Relaxed structures from a DFT study of interstitial P in GaP (F-43m)

They can include metastable forms, forms that only their symmetry keeps from distorting, and reference structures, such as a clean host or a free molecule. Many lattices were held, and may come from another functional. Learned potentials proposed many of the starting structures, and made any amorphous part.

A supercell with the defect (108 Ga and 109 P atoms, charge +1), relaxed in r2SCAN:
217
Lattice="0 0 16.3558 0 16.3559 0 -16.3559 0 0" pbc="T T T"
Ga -13.617 2.727 0.004
Ga -8.187 2.74 0.005
Ga -5.466 5.461 0.005
Ga -5.453 10.892 0.004
Ga -5.53 0.068 0.131
Ga -2.795 2.804 0.131
Ga -16.241 0.004 0.169
Ga -2.73 13.515 0.169
P -14.988 6.808 1.348
P -9.534 12.262 1.348
P -9.542 1.364 1.359
P -12.261 4.098 1.355
P -6.821 4.095 1.37
P -1.352 4.122 1.412
P -9.545 6.819 1.357
P -4.09 6.816 1.359
P -12.264 9.538 1.351
P -6.824 9.535 1.355
P -1.359 9.538 1.356
P -14.994 12.268 1.363
P -12.264 14.989 1.356
P -6.848 14.981 1.412
P -1.346 14.976 1.434
P -14.907 1.396 1.459
P -4.11 1.384 1.451
P -4.122 12.181 1.459
Ga -8.202 0.004 2.749
Ga -10.901 2.732 2.719
Ga -13.623 5.458 2.72
Ga -8.187 5.461 2.726
Ga -2.731 5.476 2.748
Ga -16.347 8.174 2.71
Ga -10.905 8.179 2.723
Ga -5.458 8.175 2.719
Ga -13.624 10.898 2.715
Ga -8.184 10.897 2.72
Ga -10.9 13.621 2.711
Ga -16.343 2.74 2.76
Ga -5.481 2.755 2.777
Ga -2.714 10.848 2.775
Ga -16.335 13.609 2.771
Ga -5.466 13.616 2.761
Ga -13.575 16.344 2.775
Ga -2.719 16.349 2.771
P -12.234 1.371 4.107
P -6.838 1.368 4.108
P -1.353 1.37 4.107
P -14.976 4.107 4.1
P -9.546 4.096 4.084
P -4.094 4.112 4.108
P -12.264 6.816 4.086
P -6.822 6.82 4.084
P -1.352 6.824 4.085
P -14.982 9.529 4.074
P -9.542 9.538 4.086
P -4.097 9.508 4.107
P -6.833 12.25 4.1
P -1.355 12.241 4.108
P -12.255 12.256 4.074
P -14.967 14.985 4.108
P -9.55 14.982 4.085
P -4.096 14.983 4.107
Ga -13.612 2.736 5.448
Ga -16.343 5.47 5.448
Ga -2.724 8.156 5.447
Ga -5.462 10.886 5.448
Ga -8.196 13.617 5.448
Ga -10.883 16.354 5.447
Ga -16.337 -0.001 5.452
Ga -5.465 -0.001 5.451
Ga -8.196 2.736 5.459
Ga -2.725 2.739 5.451
Ga -10.904 5.455 5.452
Ga -5.462 5.469 5.458
Ga -13.625 8.177 5.451
Ga -8.181 8.178 5.452
Ga -16.339 10.878 5.451
Ga -10.903 10.898 5.451
Ga -13.604 13.613 5.451
Ga -2.725 13.611 5.452
P -14.969 1.367 6.8
P -9.556 1.372 6.814
P -4.095 1.369 6.798
P -12.261 4.095 6.822
P -6.83 4.104 6.807
P -1.358 4.11 6.797
P -14.983 6.818 6.821
P -9.542 6.816 6.816
P -4.098 6.83 6.814
P -12.262 9.536 6.815
P -6.821 9.534 6.822
P -1.348 9.498 6.791
P -14.968 12.242 6.798
P -4.093 12.243 6.8
P -9.544 12.257 6.821
P -12.224 14.978 6.791
P -6.836 14.987 6.797
P -1.352 14.982 6.797
Ga -13.565 0.005 8.12
Ga -5.462 2.736 8.146
Ga -16.335 2.751 8.135
Ga -2.718 5.483 8.15
Ga -2.731 10.839 8.12
Ga -16.335 13.609 8.136
Ga -5.477 13.609 8.135
Ga -8.209 16.347 8.15
Ga -2.723 16.352 8.133
Ga -10.906 2.733 8.188
Ga -13.624 5.455 8.181
Ga -8.184 5.458 8.184
Ga -16.346 8.17 8.188
Ga -10.902 8.176 8.18
Ga -5.459 8.18 8.188
Ga -13.619 10.892 8.185
Ga -8.181 10.897 8.181
Ga -10.896 13.62 8.188
P -1.335 12.173 9.437
P -14.899 14.964 9.437
P -12.266 1.363 9.546
P -6.862 1.381 9.481
P -1.351 1.38 9.472
P -14.992 4.089 9.539
P -9.542 4.095 9.549
P -4.107 4.135 9.481
P -12.263 6.814 9.546
P -6.821 6.816 9.549
P -1.361 6.811 9.549
P -14.983 9.533 9.55
P -9.54 9.537 9.546
P -4.089 9.539 9.546
P -12.259 12.257 9.55
P -6.815 12.266 9.539
P -9.537 14.991 9.548
P -4.106 14.981 9.472
Ga -16.228 0.026 10.704
Ga -2.752 13.502 10.704
Ga -2.709 2.8 10.78
Ga -5.527 16.339 10.78
Ga -10.904 -0.001 10.906
Ga -13.637 2.725 10.907
Ga -8.183 2.727 10.904
Ga -16.353 5.445 10.908
Ga -10.908 5.454 10.91
Ga -5.453 5.457 10.904
Ga -13.624 8.17 10.911
Ga -8.18 8.182 10.91
Ga -2.725 8.178 10.906
Ga -16.345 10.898 10.906
Ga -10.896 10.898 10.911
Ga -5.451 10.911 10.907
Ga -13.624 13.619 10.907
Ga -8.171 13.627 10.907
P -1.186 14.815 11.838
P -4.197 1.471 12.055
P -15.014 1.331 12.251
P -9.539 1.363 12.269
P -12.274 4.082 12.27
P -6.801 4.075 12.269
P -1.386 4.07 12.258
P -14.997 6.806 12.273
P -9.54 6.814 12.27
P -4.089 6.813 12.269
P -12.268 9.542 12.271
P -6.808 9.548 12.27
P -1.362 9.543 12.267
P -15.016 12.29 12.28
P -9.532 12.271 12.273
P -4.058 12.288 12.251
P -12.269 14.991 12.267
P -6.797 15.016 12.258
Ga -2.672 16.3 12.68
Ga -8.179 0.002 13.63
Ga -10.905 2.726 13.63
Ga -0.056 2.669 13.612
Ga -13.651 5.428 13.634
Ga -8.175 5.449 13.627
Ga -2.728 5.453 13.63
Ga -10.904 8.179 13.631
Ga -5.452 8.179 13.63
Ga 0 8.178 13.63
Ga -13.639 10.913 13.62
Ga -8.153 10.925 13.634
Ga -2.721 10.903 13.631
Ga -10.904 13.63 13.63
Ga -5.395 13.687 13.611
Ga -0.058 13.688 13.639
Ga -13.629 16.351 13.632
Ga -5.453 2.726 13.667
P -2.17 15.801 14.785
P -12.268 1.362 14.989
P -6.819 1.362 15.007
P -15.035 4.038 14.989
P -9.543 4.093 14.988
P -4.088 4.092 15.007
P -12.279 6.806 14.985
P -6.819 6.817 14.988
P -1.364 6.81 14.99
P -14.996 9.547 14.988
P -4.088 9.542 14.989
P -9.532 9.553 14.984
P -12.273 12.27 14.988
P -6.764 12.309 14.989
P -1.393 12.285 15.006
P -15.011 15.022 15.006
P -9.536 14.993 14.99
P -1.342 1.417 15.275
P -4.142 14.973 15.274
Ga -13.631 8.18 16.347
Ga -10.906 10.904 16.347
Ga -0.002 10.912 16.349
Ga -13.638 13.631 16.349
Ga -10.904 0 16.354
Ga -0.005 5.447 16.353
Ga -10.904 5.46 16.35
Ga -8.186 8.178 16.35
Ga -2.726 8.178 16.354
Ga -8.173 13.635 16.353
